Relaxed point defects in Ca2B2S5 (C2/c)

Each is one defect in a periodic cell, named by the atoms that it adds and removes. Nearby atoms may have rearranged, and its site needn't be the most stable one. Unless it was free, the lattice is the bulk crystal's, which may come from another functional.

Fe in place of one B atom (B15Ca16FeS40, charge -1, atomic moments summing to 3.6 μB), relaxed in r2SCAN:
72
Lattice="4.7188 6.8279 7.4195 -4.7188 6.8279 -7.4195 -8.6835 6.8279 7.3122" pbc="T T T"
Ca -3.603 8.32 -4.438
S -6.227 9.791 -4.116
B -7.309 8.644 -2.988
B -5.07 10.849 -2.956
S -2.778 6.214 -2.886
S -6.161 7.494 -1.961
S -1.77 2.841 -1.866
S -8.519 9.71 -1.886
S -3.931 9.733 -1.91
Ca -11.178 12.114 -0.98
Ca -1.513 7.881 -0.887
B -7.372 10.857 -0.851
B -0.661 3.962 -0.778
Ca -4.455 5.212 -0.843
B -5.114 8.643 -0.823
S -2.756 12.815 -0.517
S -0.502 10.696 -0.378
S -8.308 12.147 0.174
S -1.692 5.156 0.259
S -6.252 9.753 0.292
S -4.031 7.656 0.386
B -1.608 11.89 0.707
Ca -5.209 12.436 0.757
S -0.512 13.175 1.624
S -0.505 8.549 1.872
S -2.761 10.858 1.877
Ca -5.465 8.45 2.775
Ca -2.523 5.659 2.864
B -1.663 9.67 2.919
Fe 0.836 11.906 2.916
Ca -9.249 12.454 2.888
S -3.654 14.444 3.24
S -8.138 9.734 3.268
S 0.653 5.27 3.456
S -5.981 12.05 3.462
S -2.756 8.404 3.83
S -9.425 15.303 3.76
S -5.017 6.052 4.081
S -0.576 10.631 4.206
B -9.249 8.589 4.383
B -7.012 10.806 4.449
Ca -6.146 14.878 4.403
Ca 0.564 8.034 4.523
Ca -3.187 12.046 4.531
S -1.503 5.141 5.509
S -8.187 7.443 5.492
S -5.903 9.663 5.503
S -8.172 11.91 5.495
Ca -3.53 8.079 6.542
B -7.106 8.596 6.593
S -4.588 12.964 6.947
S -2.435 10.772 7.021
S -7.253 15 6.982
S -0.297 8.404 7.192
S -8.214 9.727 7.702
S -6.007 7.626 7.798
B -8.031 16.39 8.027
B -3.528 11.931 8.134
Ca -7.075 12.343 8.114
Ca 2.486 8.408 8.194
B -1.305 9.671 8.172
Ca -4.481 15.448 8.2
S -6.588 17.416 8.804
S -2.488 8.568 9.195
S -4.742 10.848 9.176
S -0.191 10.796 9.242
S -2.449 13.051 9.239
B -3.65 9.688 10.226
B -1.394 11.877 10.312
S -5.621 14.385 10.638
S -2.513 10.734 11.416
Ca -5.297 11.921 11.874

Fe in place of one B atom (B15Ca16FeS40, charge +1, atomic moments summing to 3.6 μB), loosely relaxed in r2SCAN:
72
Lattice="4.7188 6.8279 7.4195 -4.7188 6.8279 -7.4195 -8.6835 6.8279 7.3122" pbc="T T T"
Ca -3.482 8.516 -4.528
S -6.166 9.753 -4.091
S -2.795 6.197 -2.992
B -7.262 8.607 -2.971
B -5.039 10.84 -2.93
S -1.797 2.807 -1.915
S -6.12 7.489 -1.909
S -8.477 9.691 -1.907
S -3.897 9.75 -1.86
Ca -11.124 12.074 -0.995
Ca -1.477 7.877 -0.851
B -7.354 10.845 -0.86
B -0.728 3.939 -0.813
Ca -4.605 5.295 -0.757
B -5.091 8.664 -0.78
S -0.466 10.707 -0.356
S -2.606 12.949 -0.414
S -8.369 12.1 0.128
S -1.831 5.078 0.212
S -6.243 9.772 0.319
S -3.987 7.698 0.433
B -1.595 11.824 0.729
Ca -5.131 12.423 0.751
S -2.786 10.81 1.83
S -0.555 13.059 1.819
S -7.243 15.361 1.794
S -0.515 8.525 1.869
Ca -5.537 8.411 2.826
Ca -9.045 12.592 2.827
Ca -2.481 5.654 2.869
B -1.717 9.625 2.861
Fe 0.818 11.86 3.008
S -8.166 9.78 3.255
S -3.589 14.393 3.252
S -6.077 12.139 3.445
S 0.698 5.228 3.457
S -9.451 15.341 3.799
S -2.754 8.407 3.854
S -4.975 6.008 4.059
S -0.65 10.669 4.158
B -9.257 8.588 4.339
B -7.06 10.849 4.445
Ca -6.055 14.965 4.412
Ca 0.599 7.993 4.495
Ca -3.362 11.963 4.546
S -8.131 7.453 5.403
S -1.475 5.142 5.517
S -5.923 9.727 5.499
S -8.24 11.924 5.515
Ca -3.544 8.032 6.546
B -7.119 8.601 6.557
S -4.572 12.971 6.934
S -2.467 10.722 7.003
S -7.197 15.036 7.003
S -0.366 8.362 7.142
S -8.269 9.697 7.662
S -6.041 7.614 7.775
B -8.036 16.379 8.046
B -3.527 11.915 8.112
Ca -7.033 12.323 8.09
Ca 2.303 8.674 8.244
B -1.346 9.622 8.158
Ca -4.41 15.45 8.19
S -6.644 17.413 8.926
S -0.199 10.721 9.223
S -4.74 10.855 9.18
S -2.388 13.015 9.175
B -3.657 9.694 10.233
B -1.372 11.848 10.296
S -5.606 14.378 10.577
S -2.515 10.745 11.406
Ca -5.243 11.969 11.883

Fe in place of one B atom (B15Ca16FeS40, charge +3), relaxed in r2SCAN:
72
Lattice="4.7188 6.8279 7.4195 -4.7188 6.8279 -7.4195 -8.6835 6.8279 7.3122" pbc="T T T"
Ca -3.2 9.01 -4.711
S -5.964 9.704 -4.125
B -7.011 8.482 -3.116
S -3.978 6.79 -2.897
B -4.987 10.873 -2.897
S -1.793 2.876 -1.97
S -8.264 9.4 -2.017
S -5.81 7.447 -1.914
S -6.249 11.908 -1.893
S -3.815 9.896 -1.73
Ca -11.2 12.064 -0.984
B -0.732 4.025 -0.878
B -7.344 10.685 -0.927
Ca -1.482 7.995 -0.731
B -4.914 8.722 -0.687
S -2.574 13 -0.479
Ca -4.783 5.225 -0.379
S -0.419 10.797 -0.323
S -8.565 11.75 0.04
S -1.874 5.134 0.146
S -6.24 9.659 0.311
S -3.933 7.712 0.564
B -1.646 11.851 0.705
Ca -4.995 12.259 0.678
S -2.805 10.776 1.764
S -0.66 13.13 1.788
S -0.447 8.597 1.919
S -7.359 15.196 1.856
Ca -8.944 12.622 2.659
Ca -2.338 5.74 2.853
B -1.709 9.674 2.874
Ca -5.673 8.232 2.958
Fe 0.484 12.083 3.056
S -8.173 9.868 3.198
S -3.24 14.113 3.204
S -6.101 12.209 3.344
S 0.713 5.284 3.472
S -2.789 8.473 3.858
S -9.512 15.201 3.893
S -4.891 5.8 4.046
S -0.763 10.809 4.185
B -9.25 8.674 4.27
Ca -5.872 14.936 4.339
B -7.084 10.946 4.386
Ca 0.68 8.131 4.511
Ca -3.606 11.587 4.577
S -8.045 7.542 5.27
S -5.915 9.852 5.425
S -8.286 12.042 5.442
Ca -3.409 7.733 6.514
B -7.08 8.688 6.477
S -4.477 12.934 6.962
S -2.545 10.525 7.06
S -6.992 15.328 7.099
S -0.462 8.182 7.152
S -8.267 9.768 7.562
S -6.007 7.67 7.673
Ca -7.004 12.467 8.04
B -3.541 11.775 8.141
Ca 2.29 8.737 8.186
B -1.436 9.412 8.201
Ca -4.34 15.482 8.165
B -8.002 16.551 8.159
S -2.256 12.811 9.119
S -6.801 17.731 9.244
S -0.219 10.383 9.322
S -4.791 10.815 9.291
B -3.719 9.573 10.304
B -1.326 11.641 10.322
S -5.578 14.453 10.5
S -2.534 10.626 11.449
Ca -5.162 12.12 11.888

Fe in place of one B atom (B15Ca16FeS40, charge -3, atomic moments summing to 2.2 μB), relaxed in r2SCAN:
72
Lattice="4.7188 6.8279 7.4195 -4.7188 6.8279 -7.4195 -8.6835 6.8279 7.3122" pbc="T T T"
Fe -3.695 5.105 -4.536
Ca -3.553 8.125 -4.47
S -6.226 9.801 -4.13
B -7.285 8.638 -2.994
B -5.081 10.858 -2.971
S -2.822 6.21 -2.735
S -6.14 7.491 -1.974
S -1.753 2.8 -1.853
S -8.518 9.687 -1.912
S -3.938 9.737 -1.942
Ca -4.465 5.2 -0.855
Ca -1.528 7.791 -0.905
B -0.656 3.965 -0.79
B -5.106 8.641 -0.83
B -7.4 10.843 -0.847
S -2.741 12.81 -0.544
S -0.555 10.598 -0.381
Ca -11.577 12.289 -0.437
S -8.325 12.107 0.209
S -1.692 5.103 0.301
S -6.259 9.739 0.281
S -4.041 7.672 0.409
B -1.581 11.887 0.687
Ca -5.186 12.386 0.745
S -0.347 13.116 1.463
S -0.583 8.49 1.88
S -2.749 10.902 1.882
Ca -5.536 8.391 2.816
Ca -2.519 5.717 2.868
B -1.666 9.691 2.939
Ca -9.455 12.483 2.889
S -8.176 9.798 3.218
S -3.6 14.412 3.23
S -6.006 12.155 3.434
S 0.619 5.318 3.459
S -2.821 8.459 3.842
S -9.478 15.365 3.77
S -4.998 6.019 4.121
S -0.561 10.69 4.137
B -9.215 8.601 4.359
B -7.048 10.895 4.383
Ca -6.102 14.944 4.391
Ca 0.638 8.159 4.474
Ca -3.213 11.984 4.538
S -8.025 7.519 5.375
S -5.877 9.808 5.411
S -1.53 5.135 5.516
S -8.223 11.95 5.464
Ca -3.401 7.945 6.518
B -7.008 8.707 6.51
S -2.438 10.761 7.026
S -4.56 12.987 6.955
S -7.306 14.91 6.955
S -0.32 8.38 7.187
S -8.175 9.745 7.65
S -5.872 7.841 7.737
B -8.048 16.288 8.042
B -3.508 11.944 8.141
Ca -7.065 12.313 8.095
Ca 2.581 8.344 8.206
B -1.315 9.66 8.185
Ca -4.565 15.506 8.183
S -6.636 17.231 8.884
S -2.508 8.575 9.214
S -4.731 10.886 9.178
S -2.407 13.04 9.242
S -0.194 10.766 9.268
B -3.655 9.719 10.244
B -1.381 11.865 10.354
S -5.554 14.311 10.665
S -2.53 10.752 11.453
Ca -5.377 11.78 11.877

Fe in place of one B atom (B15Ca16FeS40, charge -2, atomic moments summing to 2.8 μB), relaxed in r2SCAN:
72
Lattice="4.7188 6.8279 7.4195 -4.7188 6.8279 -7.4195 -8.6835 6.8279 7.3122" pbc="T T T"
Fe -3.793 5.105 -4.521
Ca -3.635 8.202 -4.422
S -6.244 9.805 -4.115
B -7.322 8.658 -2.983
B -5.08 10.858 -2.962
S -2.794 6.228 -2.784
S -6.166 7.506 -1.969
S -1.758 2.841 -1.855
S -8.532 9.717 -1.874
S -3.939 9.736 -1.926
Ca -4.427 5.192 -0.876
Ca -1.528 7.86 -0.905
Ca -11.223 12.119 -0.934
B -0.644 3.969 -0.776
B -5.115 8.644 -0.826
B -7.383 10.862 -0.839
S -2.756 12.821 -0.527
S -0.505 10.689 -0.391
S -8.298 12.148 0.205
S -1.654 5.157 0.287
S -6.252 9.753 0.289
S -4.045 7.652 0.389
B -1.591 11.905 0.703
Ca -5.209 12.429 0.763
S -0.478 13.155 1.603
S -0.511 8.555 1.866
S -2.751 10.87 1.871
Ca -5.463 8.454 2.776
Ca -2.516 5.682 2.862
B -1.644 9.691 2.929
Ca -9.409 12.424 2.906
S -3.663 14.454 3.246
S -8.139 9.735 3.263
S 0.63 5.297 3.457
S -5.932 12.025 3.465
S -2.755 8.427 3.841
S -9.433 15.308 3.751
S -5.02 6.05 4.094
S -0.552 10.665 4.177
B -9.243 8.587 4.383
B -7.005 10.809 4.436
Ca -6.181 14.837 4.388
Ca 0.573 8.094 4.509
Ca -3.141 12.046 4.516
S -1.514 5.142 5.516
S -8.177 7.449 5.488
S -5.899 9.668 5.493
S -8.165 11.915 5.477
Ca -3.505 8.055 6.534
B -7.091 8.603 6.584
S -2.436 10.777 7.021
S -4.587 12.974 6.954
S -7.271 14.981 6.959
S -0.293 8.409 7.189
S -8.2 9.728 7.696
S -5.98 7.644 7.78
B -8.027 16.382 8.015
B -3.527 11.936 8.137
Ca -7.095 12.345 8.112
Ca 2.537 8.365 8.21
B -1.303 9.678 8.171
Ca -4.531 15.474 8.207
S -6.596 17.388 8.798
S -2.489 8.57 9.186
S -0.186 10.8 9.242
S -4.743 10.853 9.171
S -2.449 13.052 9.25
B -3.652 9.689 10.219
B -1.39 11.875 10.317
S -5.614 14.369 10.651
S -2.513 10.73 11.415
Ca -5.338 11.872 11.876

Fe in place of one B atom (B15Ca16FeS40, atomic moments summing to 4.4 μB), relaxed in r2SCAN:
72
Lattice="4.7188 6.8279 7.4195 -4.7188 6.8279 -7.4195 -8.6835 6.8279 7.3122" pbc="T T T"
Ca -3.524 8.464 -4.51
S -6.203 9.768 -4.109
S -2.795 6.207 -2.986
B -7.28 8.61 -2.989
B -5.058 10.836 -2.95
S -1.787 2.822 -1.876
S -6.15 7.472 -1.935
S -8.495 9.687 -1.904
S -3.925 9.728 -1.89
Ca -11.17 12.113 -0.974
Ca -1.497 7.894 -0.852
B -7.37 10.843 -0.86
B -0.697 3.96 -0.793
Ca -4.529 5.239 -0.796
B -5.111 8.636 -0.81
S -2.705 12.846 -0.492
S -0.483 10.708 -0.361
S -8.355 12.113 0.141
S -1.761 5.136 0.228
S -6.255 9.751 0.298
S -4.015 7.666 0.401
B -1.595 11.875 0.718
Ca -5.17 12.406 0.75
S -0.504 13.159 1.699
S -0.511 8.531 1.872
S -2.757 10.852 1.871
Ca -5.509 8.42 2.796
Ca -9.075 12.575 2.841
Ca -2.522 5.642 2.865
B -1.689 9.64 2.9
Fe 0.801 11.88 2.974
S -3.614 14.405 3.234
S -8.158 9.764 3.264
S 0.675 5.237 3.446
S -6.052 12.118 3.449
S -2.78 8.401 3.824
S -9.46 15.349 3.791
S -5.008 6.027 4.078
S -0.591 10.605 4.204
B -9.253 8.594 4.37
B -7.043 10.838 4.445
Ca -6.066 14.954 4.41
Ca 0.59 7.982 4.531
Ca -3.277 12.004 4.549
S -1.494 5.129 5.508
S -8.157 7.46 5.463
S -5.907 9.711 5.488
S -8.214 11.927 5.504
Ca -3.509 8.048 6.534
B -7.099 8.619 6.57
S -4.585 12.966 6.938
S -2.45 10.742 7.019
S -7.219 15.037 6.993
S -0.335 8.367 7.19
S -8.228 9.732 7.682
S -5.999 7.645 7.778
B -8.039 16.391 8.044
B -3.53 11.923 8.122
Ca -7.055 12.349 8.101
Ca 2.448 8.463 8.211
B -1.329 9.638 8.179
Ca -4.433 15.438 8.205
S -6.625 17.415 8.888
S -2.519 8.55 9.22
S -0.204 10.754 9.247
S -4.747 10.858 9.176
S -2.423 13.036 9.205
B -3.663 9.702 10.236
B -1.391 11.865 10.306
S -5.606 14.374 10.62
S -2.524 10.75 11.416
Ca -5.281 11.925 11.875

Fe in place of one B atom (B15Ca16FeS40, charge +2, atomic moments summing to 2.8 μB), loosely relaxed in r2SCAN:
72
Lattice="4.7188 6.8279 7.4195 -4.7188 6.8279 -7.4195 -8.6835 6.8279 7.3122" pbc="T T T"
Ca -3.522 8.567 -4.55
S -6.143 9.794 -4.086
B -7.176 8.576 -2.986
S -2.896 6.254 -2.936
B -5.073 10.915 -2.906
S -1.807 2.792 -1.939
S -5.98 7.538 -1.914
S -8.425 9.6 -1.931
S -3.893 9.889 -1.818
Ca -11.179 12.093 -1.034
B -7.395 10.8 -0.851
B -0.765 3.947 -0.836
Ca -1.449 7.827 -0.838
B -5.036 8.735 -0.749
Ca -4.783 5.378 -0.551
S -2.444 13.062 -0.362
S -0.415 10.719 -0.343
S -8.563 11.921 0.123
S -1.923 5.032 0.193
S -6.249 9.775 0.343
S -3.935 7.788 0.482
B -1.513 11.846 0.742
Ca -4.968 12.335 0.712
S -2.729 10.849 1.81
S -7.337 15.287 1.827
S -0.55 8.482 1.875
S -0.437 13.014 1.885
B -1.726 9.627 2.845
Ca -9.004 12.731 2.783
Ca -2.35 5.801 2.86
Ca -5.659 8.34 2.908
Fe 0.83 11.843 3.12
S -8.213 9.861 3.223
S -3.43 14.271 3.264
S -6.145 12.212 3.393
S 0.635 5.324 3.463
S -9.558 15.431 3.834
S -2.855 8.527 3.862
S -4.913 5.91 4
S -0.646 10.64 4.174
B -9.238 8.62 4.305
B -7.115 10.924 4.419
Ca -5.924 15.006 4.357
Ca 0.711 8.061 4.491
Ca -3.536 11.746 4.549
S -8.036 7.508 5.307
S -5.94 9.843 5.471
S -8.313 11.991 5.509
S -1.555 5.168 5.568
Ca -3.446 7.819 6.529
B -7.103 8.664 6.52
S -4.515 12.965 6.908
S -2.512 10.599 6.988
S -7.119 15.087 7.021
S -0.453 8.223 7.129
S -8.29 9.715 7.634
S -6.02 7.66 7.72
B -3.517 11.856 8.077
Ca -6.983 12.32 8.054
B -8.065 16.345 8.067
B -1.41 9.496 8.156
Ca -4.34 15.444 8.162
Ca 2.181 8.826 8.269
S -2.255 12.929 9.046
S -6.777 17.37 9.084
S -0.221 10.53 9.234
S -4.753 10.877 9.176
B -3.702 9.694 10.233
B -1.335 11.757 10.262
S -5.53 14.359 10.539
S -2.532 10.737 11.387
Ca -5.302 11.926 11.891
